Relaxed structures from a DFT study of the etch step (*N)2(*NH)SiH + HF(g) → (*N)2SiHF···*NH2 (HF adding across the Si-N back bond (to *NH)) on β-Si3N4(0001) with 6.0 NH2 and 6.0 NH per nm²

They can include metastable forms, forms that only their symmetry keeps from distorting, and reference structures, such as a clean host or a free molecule. Many lattices were held, and may come from another functional. Learned potentials proposed many of the starting structures, and made any amorphous part.

A slab (1 F, 45 H, 68 N and 45 Si atoms), relaxed in r2SCAN+rVV10 with the first 60 atoms held:
159
Lattice="13.1581 0 0 -6.5791 11.3953 0 0 0 25" pbc="T T F"
H 10.907 0.976 6
H 6.859 1.361 6
H 1.971 1.461 6
H 4.328 4.775 6
H 0.28 5.159 6
H 8.55 5.26 6
H -2.251 8.573 6
H 6.859 8.958 6
H 1.971 9.058 6
H 4.546 1.866 6.36
H -0.657 2.727 6.36
H 9.269 3.005 6.359
H -2.033 5.664 6.36
H 5.922 6.525 6.36
H 2.689 6.803 6.359
H 4.546 9.463 6.36
H -0.657 10.323 6.36
H -3.89 10.602 6.359
N 8.772 0 7.197
Si 10.487 0.212 7.197
Si 7.731 1.379 7.197
Si 1.52 2.207 7.197
N -0.203 2.392 7.197
N 4.609 2.426 7.197
N 8.752 2.779 7.197
N 2.193 3.798 7.197
Si 3.908 4.011 7.197
Si 1.152 5.177 7.197
Si 8.099 6.006 7.197
N -1.97 6.225 7.197
N 6.376 6.191 7.197
N 2.173 6.577 7.197
N -4.386 7.597 7.197
Si -2.672 7.809 7.197
Si 7.731 8.975 7.197
Si 1.52 9.804 7.197
N -0.203 9.989 7.197
N 4.609 10.023 7.197
N -4.406 10.375 7.197
N 4.386 0 8.649
N 10.985 1.02 8.649
N 1.97 1.372 8.649
N 6.783 1.406 8.649
Si 5.059 1.591 8.649
Si -1.152 2.42 8.649
Si 9.251 3.586 8.649
N -2.193 3.799 8.649
N 4.406 4.818 8.649
N 0.203 5.205 8.649
N 8.549 5.171 8.649
Si -1.52 5.389 8.649
Si 5.427 6.218 8.649
Si 2.672 7.384 8.649
N 4.386 7.597 8.649
N -2.173 8.617 8.649
N 1.97 8.969 8.649
N 6.782 9.003 8.649
Si 5.059 9.188 8.649
Si -1.152 10.017 8.649
Si -3.908 11.183 8.649
N 8.772 0.005 10.128
Si 10.491 0.204 10.108
Si 7.736 1.394 10.102
Si 1.515 2.216 10.082
N -0.219 2.392 10.113
N 4.616 2.417 10.091
N 8.767 2.793 10.099
N 2.192 3.804 10.113
Si 3.911 4.003 10.099
Si 1.156 5.189 10.106
Si 8.084 6 10.104
N -1.96 6.206 10.099
N 6.359 6.181 10.096
N 2.176 6.591 10.09
N 8.769 7.59 10.124
Si -2.669 7.792 10.1
Si 7.738 8.979 10.1
Si 1.506 9.808 10.1
N -0.219 9.988 10.094
N 4.619 10.017 10.094
N -4.397 10.379 10.089
N 2.024 1.388 11.495
N 6.781 1.419 11.548
Si 5.062 1.585 11.549
Si 2.674 7.406 11.542
N -2.187 8.604 11.549
N 1.955 8.975 11.546
Si -3.903 11.189 11.542
N 10.977 1.002 11.582
Si -1.165 2.399 11.577
Si 9.249 3.599 11.567
N 4.396 4.805 11.554
N 0.216 5.185 11.567
N 8.541 5.174 11.557
Si -1.499 5.388 11.568
Si 5.414 6.203 11.558
N 4.392 7.601 11.638
N 6.794 9.014 11.551
Si 5.078 9.187 11.553
Si -1.167 9.995 11.553
N -2.178 3.791 11.687
N -2.188 11.388 11.651
N 4.534 2.467 12.921
N 8.733 2.718 12.937
N 6.42 6.204 12.939
N -2.021 6.268 12.932
N 2.174 6.54 12.91
N -0.175 9.976 12.938
N 4.571 10.061 12.935
N -4.456 10.368 12.935
Si 10.423 0.208 13.036
Si 7.701 1.356 13.01
N -0.13 2.172 13.004
Si 1.637 2.191 12.968
Si 3.868 4.044 13.02
Si 8.118 6.014 13.02
Si -2.693 7.837 13.021
Si 7.713 8.974 13.023
Si 1.517 9.776 13.018
N 2.156 3.805 13.143
Si 1.136 5.201 13.055
H -0.273 1.174 13.204
N 8.761 7.611 13.171
N 2.145 11.373 13.153
H 9.476 2.676 13.635
H -2.393 5.64 13.645
H 2.879 6.561 13.643
H 6.078 6.878 13.625
H 4.214 9.421 13.644
H -0.537 10.621 13.64
H 4.381 1.857 13.716
H -3.78 10.421 13.694
H 2.071 1.379 14.119
N 6.706 1.309 14.427
H -0.34 2.644 14.425
N 4.292 4.912 14.435
N 8.687 5.188 14.424
N -2.26 8.727 14.435
N 6.716 8.883 14.43
N 2.084 8.963 14.429
N 10.737 1.043 14.501
N 0.305 5.346 14.528
H 8.376 4.239 14.577
H 5.257 5.137 14.624
H -0.443 6.025 14.559
H 1.745 8.03 14.622
H -1.277 8.879 14.611
H 6.092 9.657 14.615
H 6.187 2.146 14.658
H 11.592 1.375 14.921
H 0.086 4.531 15.086
H 10.047 0.862 15.216
H 7.174 0.951 15.25
H 3.75 4.733 15.269
H 8.669 5.727 15.279
H -2.738 8.428 15.275
H 7.223 8.631 15.269
H 2.101 9.526 15.269
F -0.346 2.734 15.437

A slab (1 F, 45 H, 68 N and 45 Si atoms), relaxed in r2SCAN+rVV10 with the first 60 atoms held:
159
Lattice="13.1581 0 0 -6.5791 11.3953 0 0 0 25" pbc="T T F"
H 10.907 0.976 6
H 6.859 1.361 6
H 1.971 1.461 6
H 4.328 4.775 6
H 0.28 5.159 6
H 8.55 5.26 6
H -2.251 8.573 6
H 6.859 8.958 6
H 1.971 9.058 6
H 4.546 1.866 6.36
H -0.657 2.727 6.36
H 9.269 3.005 6.359
H -2.033 5.664 6.36
H 5.922 6.525 6.36
H 2.689 6.803 6.359
H 4.546 9.463 6.36
H -0.657 10.323 6.36
H -3.89 10.602 6.359
N 8.772 0 7.197
Si 10.487 0.212 7.197
Si 7.731 1.379 7.197
Si 1.52 2.207 7.197
N -0.203 2.392 7.197
N 4.609 2.426 7.197
N 8.752 2.779 7.197
N 2.193 3.798 7.197
Si 3.908 4.011 7.197
Si 1.152 5.177 7.197
Si 8.099 6.006 7.197
N -1.97 6.225 7.197
N 6.376 6.191 7.197
N 2.173 6.577 7.197
N -4.386 7.597 7.197
Si -2.672 7.809 7.197
Si 7.731 8.975 7.197
Si 1.52 9.804 7.197
N -0.203 9.989 7.197
N 4.609 10.023 7.197
N -4.406 10.375 7.197
N 4.386 0 8.649
N 10.985 1.02 8.649
N 1.97 1.372 8.649
N 6.783 1.406 8.649
Si 5.059 1.591 8.649
Si -1.152 2.42 8.649
Si 9.251 3.586 8.649
N -2.193 3.799 8.649
N 4.406 4.818 8.649
N 0.203 5.205 8.649
N 8.549 5.171 8.649
Si -1.52 5.389 8.649
Si 5.427 6.218 8.649
Si 2.672 7.384 8.649
N 4.386 7.597 8.649
N -2.173 8.617 8.649
N 1.97 8.969 8.649
N 6.782 9.003 8.649
Si 5.059 9.188 8.649
Si -1.152 10.017 8.649
Si -3.908 11.183 8.649
Si 10.494 0.189 10.097
Si 7.745 1.379 10.095
Si 1.518 2.198 10.129
N -0.217 2.402 10.083
N 4.627 2.421 10.092
N 8.766 2.786 10.093
N 2.197 3.792 10.121
Si 3.912 4.002 10.099
Si 1.163 5.174 10.097
Si 8.084 6.011 10.099
N -1.948 6.216 10.098
N 6.361 6.195 10.092
N 2.169 6.59 10.096
N -4.382 7.596 10.127
Si -2.663 7.802 10.105
Si 7.742 8.989 10.102
Si 1.501 9.797 10.105
N -0.222 9.991 10.098
N 4.622 10.007 10.097
N -4.394 10.389 10.101
N 2.199 11.386 10.128
N 6.809 1.394 11.542
Si 5.094 1.6 11.549
Si -1.201 2.42 11.483
N 4.393 4.826 11.539
N 10.993 0.997 11.563
N 1.926 1.377 11.578
Si 9.233 3.606 11.553
N 0.22 5.149 11.556
N 8.532 5.178 11.551
Si -1.494 5.393 11.559
Si 5.414 6.213 11.552
Si 2.655 7.385 11.565
N -2.175 8.61 11.556
N 1.946 8.963 11.56
N 6.794 8.996 11.552
Si 5.079 9.177 11.556
Si -1.174 10.019 11.56
Si -3.925 11.219 11.569
N 4.383 0.02 11.661
N 10.96 3.805 11.65
N 4.375 7.598 11.658
N -0.168 2.327 12.919
N 4.715 2.534 12.927
N 8.748 2.721 12.929
N 6.421 6.211 12.933
N -2.004 6.262 12.935
N 2.148 6.493 12.942
N -0.165 10.011 12.94
N 4.583 10.058 12.939
N -4.458 10.345 12.943
Si 10.454 0.209 13.023
Si 7.717 1.359 13.012
Si 3.923 4.043 13.01
Si 1.165 5.092 13.016
Si 8.115 6.012 13.015
Si -2.681 7.837 13.024
Si 7.718 8.958 13.022
Si 1.525 9.793 13.02
Si 1.73 2.083 13.246
N 2.229 3.748 13.179
N -4.385 7.597 13.176
N 2.181 11.387 13.172
H -0.451 1.461 13.366
H 4.378 1.9 13.648
H 9.48 2.731 13.637
H -0.447 3.06 13.591
H -2.419 5.63 13.621
H 2.906 6.456 13.627
H 6.08 6.885 13.621
H 4.198 9.422 13.638
H -0.521 10.663 13.638
H -3.813 10.441 13.722
H 2.836 1.257 13.803
N 6.753 1.292 14.445
N 0.123 4.928 14.379
N 4.318 4.959 14.422
N 8.679 5.175 14.42
N -2.239 8.718 14.438
N 6.718 8.855 14.431
N 2.098 8.966 14.422
N 10.867 1.081 14.472
H 8.324 4.242 14.578
H 5.291 5.164 14.596
H -0.543 5.656 14.588
H 1.793 8.013 14.564
H -1.256 8.89 14.597
H 6.095 9.631 14.608
H 6.163 2.082 14.663
F 1.065 1.881 14.822
H 11.785 1.103 14.9
H 10.18 0.934 15.201
H 0.541 4.524 15.207
H 7.232 0.949 15.266
H 3.841 4.651 15.26
H 8.643 5.726 15.269
H -2.707 8.425 15.285
H 7.235 8.622 15.27
H 2.071 9.498 15.281

A slab (1 F, 45 H, 68 N and 45 Si atoms), relaxed in r2SCAN+rVV10 with the first 60 atoms held:
159
Lattice="13.1581 0 0 -6.5791 11.3953 0 0 0 25" pbc="T T F"
H 10.907 0.976 6
H 6.859 1.361 6
H 1.971 1.461 6
H 4.328 4.775 6
H 0.28 5.159 6
H 8.55 5.26 6
H -2.251 8.573 6
H 6.859 8.958 6
H 1.971 9.058 6
H 4.546 1.866 6.36
H -0.657 2.727 6.36
H 9.269 3.005 6.359
H -2.033 5.664 6.36
H 5.922 6.525 6.36
H 2.689 6.803 6.359
H 4.546 9.463 6.36
H -0.657 10.323 6.36
H -3.89 10.602 6.359
N 8.772 0 7.197
Si 10.487 0.212 7.197
Si 7.731 1.379 7.197
Si 1.52 2.207 7.197
N -0.203 2.392 7.197
N 4.609 2.426 7.197
N 8.752 2.779 7.197
N 2.193 3.798 7.197
Si 3.908 4.011 7.197
Si 1.152 5.177 7.197
Si 8.099 6.006 7.197
N -1.97 6.225 7.197
N 6.376 6.191 7.197
N 2.173 6.577 7.197
N -4.386 7.597 7.197
Si -2.672 7.809 7.197
Si 7.731 8.975 7.197
Si 1.52 9.804 7.197
N -0.203 9.989 7.197
N 4.609 10.023 7.197
N -4.406 10.375 7.197
N 4.386 0 8.649
N 10.985 1.02 8.649
N 1.97 1.372 8.649
N 6.783 1.406 8.649
Si 5.059 1.591 8.649
Si -1.152 2.42 8.649
Si 9.251 3.586 8.649
N -2.193 3.799 8.649
N 4.406 4.818 8.649
N 0.203 5.205 8.649
N 8.549 5.171 8.649
Si -1.52 5.389 8.649
Si 5.427 6.218 8.649
Si 2.672 7.384 8.649
N 4.386 7.597 8.649
N -2.173 8.617 8.649
N 1.97 8.969 8.649
N 6.782 9.003 8.649
Si 5.059 9.188 8.649
Si -1.152 10.017 8.649
Si -3.908 11.183 8.649
N 8.77 -0.001 10.123
Si 10.492 0.201 10.107
Si 7.74 1.389 10.101
Si 1.508 2.213 10.092
N -0.218 2.391 10.099
N 4.62 2.413 10.098
N 8.759 2.794 10.097
N 2.193 3.804 10.128
Si 3.915 3.998 10.102
Si 1.16 5.191 10.096
Si 8.086 6.007 10.101
N -1.959 6.211 10.096
N 6.36 6.183 10.094
N 2.178 6.593 10.095
N -4.383 7.596 10.125
Si -2.664 7.798 10.102
Si 7.741 8.986 10.101
Si 1.505 9.806 10.1
N -0.22 9.989 10.095
N 4.619 10.01 10.092
N -4.396 10.389 10.096
N 1.98 1.392 11.529
Si 5.082 9.18 11.548
N 10.978 0.998 11.564
N 6.8 1.423 11.559
Si 5.08 1.582 11.555
Si -1.164 2.392 11.563
Si 9.25 3.609 11.553
N -2.189 3.793 11.646
N 4.408 4.795 11.562
N 0.213 5.215 11.554
N 8.538 5.184 11.557
Si -1.511 5.381 11.556
Si 5.415 6.203 11.554
Si 2.671 7.408 11.551
N 4.388 7.593 11.637
N -2.165 8.597 11.558
N 1.951 8.974 11.554
N 6.8 9.008 11.551
Si -1.16 10.001 11.56
Si -3.912 11.202 11.556
N -2.189 11.392 11.655
N -0.143 2.39 12.934
N 4.56 2.451 12.939
N 8.748 2.741 12.939
N -2.011 6.248 12.945
N 6.417 6.216 12.935
N 2.183 6.522 12.934
N -0.15 10.008 12.94
N 4.576 10.036 12.925
N -4.435 10.356 12.942
Si 10.488 0.203 13.045
Si 7.736 1.367 13.02
Si 1.546 2.193 13
Si 3.899 4.024 13.028
Si 1.165 5.156 12.985
Si 8.112 6.018 13.02
Si -2.682 7.826 13.023
Si 7.72 8.974 13.024
Si 1.548 9.813 13.02
N 8.775 0.008 13.156
N 2.191 3.794 13.192
N -4.385 7.607 13.175
H -2.418 5.611 13.634
H 2.945 6.476 13.612
H 6.086 6.907 13.612
H 4.199 9.405 13.632
H -0.498 10.673 13.631
H 4.316 1.818 13.694
H 9.414 2.883 13.692
H -3.744 10.39 13.689
H -0.625 2.744 13.758
H 1.989 1.393 14.166
N 6.75 1.311 14.442
N 4.338 4.917 14.438
N 8.651 5.205 14.436
H -0.348 6.148 14.443
N -2.232 8.716 14.431
N 6.72 8.871 14.429
N 2.122 9.002 14.424
N 11.029 0.823 14.548
N 0.183 5.276 14.466
H 12.037 0.871 14.636
H 6.176 2.119 14.642
H 5.313 5.161 14.556
H 1.834 8.057 14.626
H -1.256 8.933 14.574
H 6.074 9.629 14.604
H 8.301 4.286 14.659
H -0.829 4.359 14.834
H 10.659 1.675 14.949
F -1.592 3.701 15.126
H 7.25 1.01 15.269
H 3.927 4.583 15.299
H 0.812 5.3 15.266
H 8.767 5.771 15.265
H -2.684 8.428 15.288
H 7.225 8.627 15.271
H 2.248 9.565 15.253

A slab (1 F, 45 H, 68 N and 45 Si atoms), relaxed in r2SCAN+rVV10 with the first 60 atoms held:
159
Lattice="13.1581 0 0 -6.5791 11.3953 0 0 0 25" pbc="T T F"
H 10.907 0.976 6
H 6.859 1.361 6
H 1.971 1.461 6
H 4.328 4.775 6
H 0.28 5.159 6
H 8.55 5.26 6
H -2.251 8.573 6
H 6.859 8.958 6
H 1.971 9.058 6
H 4.546 1.866 6.36
H -0.657 2.727 6.36
H 9.269 3.005 6.359
H -2.033 5.664 6.36
H 5.922 6.525 6.36
H 2.689 6.803 6.359
H 4.546 9.463 6.36
H -0.657 10.323 6.36
H -3.89 10.602 6.359
N 8.772 0 7.197
Si 10.487 0.212 7.197
Si 7.731 1.379 7.197
Si 1.52 2.207 7.197
N -0.203 2.392 7.197
N 4.609 2.426 7.197
N 8.752 2.779 7.197
N 2.193 3.798 7.197
Si 3.908 4.011 7.197
Si 1.152 5.177 7.197
Si 8.099 6.006 7.197
N -1.97 6.225 7.197
N 6.376 6.191 7.197
N 2.173 6.577 7.197
N -4.386 7.597 7.197
Si -2.672 7.809 7.197
Si 7.731 8.975 7.197
Si 1.52 9.804 7.197
N -0.203 9.989 7.197
N 4.609 10.023 7.197
N -4.406 10.375 7.197
N 4.386 0 8.649
N 10.985 1.02 8.649
N 1.97 1.372 8.649
N 6.783 1.406 8.649
Si 5.059 1.591 8.649
Si -1.152 2.42 8.649
Si 9.251 3.586 8.649
N -2.193 3.799 8.649
N 4.406 4.818 8.649
N 0.203 5.205 8.649
N 8.549 5.171 8.649
Si -1.52 5.389 8.649
Si 5.427 6.218 8.649
Si 2.672 7.384 8.649
N 4.386 7.597 8.649
N -2.173 8.617 8.649
N 1.97 8.969 8.649
N 6.782 9.003 8.649
Si 5.059 9.188 8.649
Si -1.152 10.017 8.649
Si -3.908 11.183 8.649
N 8.773 0.003 10.129
Si 10.494 0.199 10.106
Si 7.737 1.391 10.102
Si 1.512 2.212 10.091
N -0.218 2.394 10.104
N 4.617 2.41 10.097
N 8.76 2.792 10.097
N 2.194 3.798 10.114
Si 3.913 3.997 10.099
Si 1.159 5.184 10.107
Si 8.086 6.006 10.105
N -1.953 6.217 10.096
N 6.361 6.179 10.093
N 2.174 6.589 10.087
N -4.386 7.596 10.119
Si -2.668 7.799 10.101
Si 7.741 8.986 10.1
Si 1.503 9.808 10.099
N -0.222 9.993 10.096
N 4.622 10.012 10.095
N -4.4 10.391 10.097
N 1.957 1.39 11.538
Si 9.247 3.615 11.55
Si 2.678 7.406 11.533
N 1.951 8.973 11.546
Si 5.086 9.166 11.546
N 10.993 0.99 11.581
N 6.796 1.419 11.56
Si 5.073 1.584 11.558
Si -1.175 2.41 11.551
N -2.19 3.802 11.615
N 4.4 4.79 11.556
N 0.224 5.187 11.574
N 8.537 5.184 11.561
Si -1.493 5.388 11.55
Si 5.415 6.189 11.553
N 4.395 7.586 11.618
N -2.178 8.599 11.554
N 6.801 9.013 11.553
Si -1.173 10.001 11.556
Si -3.923 11.202 11.562
N 4.38 0 11.656
N 4.547 2.456 12.937
N 8.776 2.709 12.924
N 6.412 6.189 12.933
N -1.996 6.259 12.929
N 2.193 6.548 12.909
N -0.169 9.997 12.939
N 4.543 9.996 12.933
N -4.446 10.353 12.949
Si 10.462 0.165 13.019
Si 7.733 1.358 13.018
Si 1.528 2.221 12.998
N -0.217 2.392 13.024
Si 3.874 4.03 13.025
Si 8.105 6.014 13.039
Si -2.683 7.822 13.023
Si 7.723 8.96 13.025
Si 1.523 9.785 13.015
N 2.164 3.801 13.147
Si 1.163 5.206 13.053
N -4.381 7.599 13.154
N 2.177 11.377 13.157
H -0.576 1.584 13.579
H 2.915 6.548 13.628
H 6.06 6.839 13.636
H 4.119 9.347 13.596
H -0.52 10.65 13.638
H 4.317 1.83 13.701
H 9.382 2.908 13.714
H -2.102 5.634 13.721
H -3.757 10.392 13.697
H -1.106 3.247 13.965
H 1.912 1.395 14.163
N 6.751 1.324 14.44
N 4.29 4.907 14.438
N -2.246 8.696 14.444
N 6.723 8.839 14.423
N 2.087 8.973 14.431
N 11.157 0.819 14.467
N 8.422 5.227 14.533
H 6.166 2.127 14.629
F -1.805 3.612 14.616
H 8.062 4.285 14.618
N 0.413 5.407 14.578
H -0.229 6.188 14.644
H 1.774 8.028 14.61
H -1.269 8.886 14.618
H 6.086 9.596 14.618
H 5.252 5.128 14.652
H 10.85 1.685 14.891
H 9.338 5.269 14.957
H 0.009 4.616 15.056
H 11.313 0.12 15.181
H 7.242 1.032 15.276
H 3.725 4.746 15.26
H -2.734 8.419 15.285
H 7.193 8.512 15.257
H 2.063 9.535 15.272

A slab (1 F, 45 H, 68 N and 45 Si atoms), relaxed in r2SCAN+rVV10 with the first 60 atoms held:
159
Lattice="13.1581 0 0 -6.5791 11.3953 0 0 0 25" pbc="T T F"
H 10.907 0.976 6
H 6.859 1.361 6
H 1.971 1.461 6
H 4.328 4.775 6
H 0.28 5.159 6
H 8.55 5.26 6
H -2.251 8.573 6
H 6.859 8.958 6
H 1.971 9.058 6
H 4.546 1.866 6.36
H -0.657 2.727 6.36
H 9.269 3.005 6.359
H -2.033 5.664 6.36
H 5.922 6.525 6.36
H 2.689 6.803 6.359
H 4.546 9.463 6.36
H -0.657 10.323 6.36
H -3.89 10.602 6.359
N 8.772 0 7.197
Si 10.487 0.212 7.197
Si 7.731 1.379 7.197
Si 1.52 2.207 7.197
N -0.203 2.392 7.197
N 4.609 2.426 7.197
N 8.752 2.779 7.197
N 2.193 3.798 7.197
Si 3.908 4.011 7.197
Si 1.152 5.177 7.197
Si 8.099 6.006 7.197
N -1.97 6.225 7.197
N 6.376 6.191 7.197
N 2.173 6.577 7.197
N -4.386 7.597 7.197
Si -2.672 7.809 7.197
Si 7.731 8.975 7.197
Si 1.52 9.804 7.197
N -0.203 9.989 7.197
N 4.609 10.023 7.197
N -4.406 10.375 7.197
N 4.386 0 8.649
N 10.985 1.02 8.649
N 1.97 1.372 8.649
N 6.783 1.406 8.649
Si 5.059 1.591 8.649
Si -1.152 2.42 8.649
Si 9.251 3.586 8.649
N -2.193 3.799 8.649
N 4.406 4.818 8.649
N 0.203 5.205 8.649
N 8.549 5.171 8.649
Si -1.52 5.389 8.649
Si 5.427 6.218 8.649
Si 2.672 7.384 8.649
N 4.386 7.597 8.649
N -2.173 8.617 8.649
N 1.97 8.969 8.649
N 6.782 9.003 8.649
Si 5.059 9.188 8.649
Si -1.152 10.017 8.649
Si -3.908 11.183 8.649
N 8.771 0 10.127
Si 10.49 0.199 10.099
Si 7.737 1.389 10.101
Si 1.513 2.215 10.09
N -0.216 2.394 10.099
N 4.618 2.413 10.096
N 8.758 2.793 10.095
N 2.194 3.805 10.121
Si 3.916 4.001 10.107
Si 1.16 5.19 10.095
Si 8.082 6.006 10.101
N -1.963 6.209 10.096
N 6.357 6.185 10.097
N 2.177 6.594 10.096
N -4.386 7.595 10.129
Si -2.666 7.797 10.102
Si 7.739 8.986 10.101
Si 1.506 9.806 10.103
N -0.219 9.987 10.095
N 4.62 10.011 10.094
N -4.396 10.386 10.095
N 1.978 1.387 11.525
N 0.211 5.205 11.548
N 10.977 1.006 11.554
N 6.794 1.414 11.555
Si 5.073 1.582 11.554
Si -1.161 2.4 11.556
Si 9.244 3.602 11.555
N 4.405 4.795 11.566
N 8.537 5.178 11.556
Si -1.509 5.381 11.556
Si 5.411 6.199 11.562
Si 2.669 7.408 11.552
N 4.387 7.597 11.648
N -2.166 8.596 11.556
N 1.959 8.982 11.557
N 6.799 9.015 11.555
Si 5.081 9.183 11.554
Si -1.16 10.001 11.558
Si -3.911 11.199 11.554
N 10.966 3.792 11.66
N -2.19 11.39 11.652
N -0.14 2.37 12.933
N 4.559 2.455 12.928
N 8.744 2.728 12.936
N -2.02 6.245 12.945
N 6.421 6.221 12.94
N 2.15 6.536 12.924
N -0.153 10.001 12.94
N 4.572 10.052 12.935
N -4.432 10.355 12.944
Si 10.469 0.219 13.011
Si 7.718 1.362 13.019
Si 1.563 2.193 12.997
Si 1.164 5.152 12.989
Si 8.114 6.018 13.014
Si -2.68 7.831 13.023
Si 7.724 8.974 13.023
Si 1.541 9.797 13.032
Si 3.901 4.028 13.053
N 8.767 0.002 13.177
N 2.189 3.793 13.163
N -4.384 7.607 13.175
H 9.479 2.729 13.641
H -2.5 5.618 13.597
H 6.094 6.919 13.611
H 4.152 9.417 13.616
H -0.518 10.642 13.643
H 4.393 1.847 13.722
H 2.817 6.605 13.688
H -3.738 10.39 13.688
H -0.651 2.644 13.762
H 1.983 1.396 14.169
N 10.943 1.086 14.447
N 6.73 1.315 14.439
N 8.686 5.186 14.422
H -0.535 5.922 14.38
N -2.231 8.713 14.435
N 6.72 8.869 14.425
N 2.127 9.012 14.445
N 4.364 4.79 14.5
N 0.267 5.3 14.497
H 8.327 4.253 14.571
H 5.27 5.221 14.593
H -1.247 8.879 14.596
H 6.053 9.613 14.573
H 11.909 0.96 14.724
H 6.188 2.138 14.668
H 1.863 8.082 14.741
H -0.066 4.431 14.899
H 10.345 0.873 15.237
H 3.683 5.121 15.171
H 2.245 9.614 15.249
H 7.201 0.96 15.261
H 8.616 5.735 15.27
H -2.692 8.407 15.282
H 7.218 8.65 15.278
H 1.26 5.883 15.414
F 2.022 6.305 15.954

A slab (1 F, 45 H, 68 N and 45 Si atoms), relaxed in r2SCAN+rVV10 with the first 60 atoms held:
159
Lattice="13.1581 0 0 -6.5791 11.3953 0 0 0 25" pbc="T T F"
H 10.907 0.976 6
H 6.859 1.361 6
H 1.971 1.461 6
H 4.328 4.775 6
H 0.28 5.159 6
H 8.55 5.26 6
H -2.251 8.573 6
H 6.859 8.958 6
H 1.971 9.058 6
H 4.546 1.866 6.36
H -0.657 2.727 6.36
H 9.268 3.005 6.359
H -2.033 5.664 6.36
H 5.922 6.525 6.36
H 2.69 6.803 6.359
H 4.546 9.463 6.36
H -0.657 10.323 6.36
H -3.89 10.602 6.359
N 8.772 0 7.197
Si 10.487 0.212 7.197
Si 7.731 1.378 7.197
Si 1.52 2.207 7.197
N -0.203 2.392 7.197
N 4.609 2.426 7.197
N 8.752 2.779 7.197
N 2.193 3.798 7.197
Si 3.908 4.011 7.197
Si 1.152 5.177 7.197
Si 8.099 6.006 7.197
N -1.97 6.225 7.197
N 6.376 6.19 7.197
N 2.173 6.577 7.197
N -4.386 7.597 7.197
Si -2.672 7.809 7.197
Si 7.731 8.975 7.197
Si 1.52 9.804 7.197
N -0.203 9.989 7.197
N 4.609 10.023 7.197
N -4.406 10.375 7.197
N 4.386 0 8.649
N 10.985 1.02 8.649
N 1.97 1.372 8.649
N 6.782 1.406 8.649
Si 5.059 1.591 8.649
Si -1.152 2.42 8.649
Si 9.251 3.586 8.649
N -2.193 3.798 8.649
N 4.406 4.818 8.649
N 0.203 5.205 8.649
N 8.549 5.171 8.649
Si -1.52 5.39 8.649
Si 5.427 6.218 8.649
Si 2.672 7.384 8.649
N 4.386 7.597 8.649
N -2.173 8.617 8.649
N 1.97 8.969 8.649
N 6.782 9.003 8.649
Si 5.059 9.188 8.649
Si -1.152 10.017 8.649
Si -3.908 11.183 8.649
Si 10.495 0.192 10.097
Si 7.741 1.377 10.096
Si 1.515 2.196 10.132
N -0.218 2.405 10.085
N 4.626 2.417 10.094
N 8.765 2.784 10.096
N 2.197 3.792 10.117
Si 3.911 3.998 10.098
Si 1.165 5.174 10.095
Si 8.085 6.013 10.098
N -1.952 6.217 10.096
N 6.362 6.192 10.093
N 2.174 6.588 10.094
N -4.383 7.598 10.128
Si -2.664 7.803 10.104
Si 7.743 8.992 10.102
Si 1.5 9.798 10.103
N -0.223 9.993 10.099
N 4.623 10.007 10.099
N -4.396 10.392 10.102
N 2.199 11.386 10.125
N 6.807 1.391 11.547
Si -1.188 2.415 11.497
Si 9.243 3.608 11.545
N 4.399 4.815 11.542
N 10.996 0.995 11.563
N 1.906 1.381 11.587
Si 5.089 1.596 11.554
N -2.194 3.806 11.64
N 0.224 5.168 11.554
N 8.539 5.18 11.551
Si -1.49 5.393 11.553
Si 5.413 6.205 11.55
Si 2.66 7.389 11.558
N -2.172 8.606 11.557
N 1.945 8.964 11.556
N 6.795 8.996 11.554
Si 5.08 9.172 11.555
Si -1.179 10.02 11.56
Si -3.938 11.228 11.574
N 4.375 0.018 11.662
N 4.379 7.593 11.65
N 4.688 2.511 12.94
N 8.749 2.719 12.919
N 6.419 6.203 12.932
N -2.003 6.259 12.933
N 2.161 6.509 12.942
N -0.169 10.009 12.941
N 4.569 10.032 12.946
N -4.452 10.332 12.942
Si 10.459 0.191 13.013
Si 7.72 1.357 13.015
N -0.187 2.401 12.951
Si 3.913 4.032 13.009
Si 1.179 5.114 13.009
Si 8.112 6.01 13.009
Si -2.678 7.834 13.024
Si 7.721 8.951 13.023
Si 1.522 9.795 13.015
N 2.221 3.756 13.162
N -4.379 7.589 13.181
N 2.183 11.387 13.153
Si 1.662 2.102 13.269
H -0.36 3.281 13.475
H -0.689 1.744 13.592
H 4.293 1.874 13.63
H -2.375 5.621 13.634
H 2.924 6.462 13.621
H 6.085 6.882 13.619
H 4.119 9.392 13.604
H -0.519 10.663 13.64
H 9.238 3.026 13.75
H -3.807 10.434 13.721
H 2.745 1.234 13.819
N 11.104 0.947 14.434
N 0.14 4.969 14.379
N 4.307 4.952 14.42
N 8.629 5.157 14.441
N -2.235 8.706 14.442
N 6.716 8.831 14.426
N 2.103 8.977 14.419
N 6.775 1.307 14.454
H 6.12 2.051 14.643
H 5.278 5.165 14.599
H -0.5 5.713 14.61
H 1.803 8.024 14.571
H -1.255 8.886 14.606
H 6.031 9.562 14.557
H 8.061 4.356 14.691
F 1.072 2.035 14.885
H 11.694 0.397 15.043
H 10.583 1.625 14.968
H 0.538 4.511 15.189
H 8.693 5.776 15.24
H 7.246 0.982 15.287
H 3.829 4.643 15.257
H -2.712 8.428 15.289
H 7.227 8.656 15.282
H 2.084 9.519 15.273
